Relaxed structures from a DFT study of these cases:
- solid Sb4O6 (SMILES [O]1[Sb]2[O][Sb]3[O][Sb]1[O][Sb]([O]2)[O]3); molecular crystal, 2 formula units per primitive cell
- gaseous Sb4O6 (SMILES [O]1[Sb]2[O][Sb]3[O][Sb]1[O][Sb]([O]2)[O]3); 2 formula units per primitive cell

They can include metastable forms, forms that only their symmetry keeps from distorting, and reference structures, such as a clean host or a free molecule. Many lattices were held, and may come from another functional.

The crystal (Sb4O6), relaxed in rev-vdW-DF2 with the lattice free:
{"group": "Fd-3m", "origin": 2, "cell": {"a": 11.145}, "sites": [["O", "48f", 0.0653, 0.375, 0.875], ["Sb", "32e", 0.0082, 0.0082, 0.7418]]}

A free molecule (6 O and 4 Sb atoms), relaxed in rev-vdW-DF2:
10
pbc="F F F"
O 0.801 1.388 -1.381
O 1.438 -1.43 -0.603
O 1.329 0.71 1.484
O -1.329 -0.71 -1.484
O -1.438 1.43 0.603
O -0.801 -1.388 1.381
Sb 0.544 -0.45 -2.076
Sb 0.414 2.112 0.423
Sb 1.177 -1.261 1.354
Sb -2.136 -0.4 0.299
